Relaxed surfaces of BaAg2BiSb (P4/nmm)

Miller indices refer to the conventional cell with roughly a = 4.9 Å, c = 11.9 Å. A slab's termination, or an adsorbate's site, needn't be the most stable one. Unless it was free, the lattice is the bulk crystal's, which may come from another functional.

A (112) slab with S added as an adsorbate (Ag12Ba6Bi6SSb6), relaxed in r2SCAN with the first 17 atoms held:
31
Lattice="6.868 0 0 0 13.8357 0 0 0 23.2073" pbc="T T F"
Sb 0 12.531 6.515
Ag 0 5.518 7.114
Ba 3.434 13.587 7.235
Bi 1.861 3.34 7.321
Bi 5.007 3.34 7.321
Ba 3.434 7.181 7.665
Ag 1.472 10.513 7.725
Ag 5.396 10.513 7.725
Ag 0 1.033 7.896
Sb 0 8.1 7.875
Sb 3.434 10.818 9.645
Ag 3.434 4.185 9.743
Ba 0 12.171 10.303
Bi 1.718 1.804 10.354
Bi 5.15 1.804 10.354
Ag 1.446 8.722 10.354
Ag 5.422 8.722 10.354
Ba 0.012 5.302 10.409
Ag 3.426 13.259 10.966
Sb 3.396 6.605 11.066
Ag 0.063 2.558 12.815
Sb 6.865 9.361 12.797
Ag 5.418 6.993 12.923
Ba 3.428 10.293 13.072
Ag 1.613 7.119 13.17
Bi 1.852 0.232 13.385
Bi 4.993 0.29 13.383
Ba 3.323 3.846 13.51
Ag 6.806 11.931 13.597
Sb 6.563 4.847 14.229
S 1.749 5.686 15.254

A (112) slab with S added as an adsorbate (Ag12Ba6Bi6SSb6), relaxed in r2SCAN with the first 17 atoms held:
31
Lattice="6.868 0 0 0 13.8357 0 0 0 23.2073" pbc="T T F"
Sb 0 12.531 6.515
Ag 0 5.518 7.114
Ba 3.434 13.587 7.235
Bi 1.861 3.34 7.321
Bi 5.007 3.34 7.321
Ba 3.434 7.181 7.665
Ag 1.472 10.513 7.725
Ag 5.396 10.513 7.725
Ag 0 1.033 7.896
Sb 0 8.1 7.875
Sb 3.434 10.818 9.645
Ag 3.434 4.185 9.743
Ba 0 12.171 10.303
Bi 1.718 1.804 10.354
Bi 5.15 1.804 10.354
Ag 1.446 8.722 10.354
Ag 5.422 8.722 10.354
Ba 0 5.367 10.504
Sb 3.434 6.612 11.039
Ag 3.434 13.245 10.987
Ag 0 2.62 12.741
Sb 0 9.446 12.677
Ag 1.46 7.152 13.231
Ag 5.408 7.152 13.231
Ba 3.434 10.118 13.312
Bi 1.87 0.353 13.369
Bi 4.998 0.353 13.369
Ag 0 12.003 13.556
Ba 3.434 4.47 14.096
Sb 0 4.937 14.084
S 3.434 7.472 14.775

A (112) slab with S added as an adsorbate (Ag12Ba6Bi6SSb6), relaxed in r2SCAN with the first 17 atoms held:
31
Lattice="6.868 0 0 0 13.8357 0 0 0 23.2073" pbc="T T F"
Sb 0 12.531 6.515
Ag 0 5.518 7.114
Ba 3.434 13.587 7.235
Bi 1.861 3.34 7.321
Bi 5.007 3.34 7.321
Ba 3.434 7.181 7.665
Ag 1.472 10.513 7.725
Ag 5.396 10.513 7.725
Ag 0 1.033 7.896
Sb 0 8.1 7.875
Sb 3.434 10.818 9.645
Ag 3.434 4.185 9.743
Ba 0 12.171 10.303
Bi 1.718 1.804 10.354
Bi 5.15 1.804 10.354
Ag 1.446 8.722 10.354
Ag 5.422 8.722 10.354
Ba 6.862 5.259 10.381
Sb 3.429 6.618 11.042
Ag 3.462 13.247 10.967
Ag 6.846 2.65 12.743
Sb 6.802 9.35 12.739
Ag 1.453 6.966 12.932
Ag 5.398 6.932 12.952
Ba 3.355 10.313 13.237
Bi 5.187 0.25 13.328
Bi 2.136 0.215 13.502
Ba 3.461 3.907 13.493
Ag 6.829 11.788 13.904
Sb 0.023 4.941 14.194
S 2.013 12.202 15.267
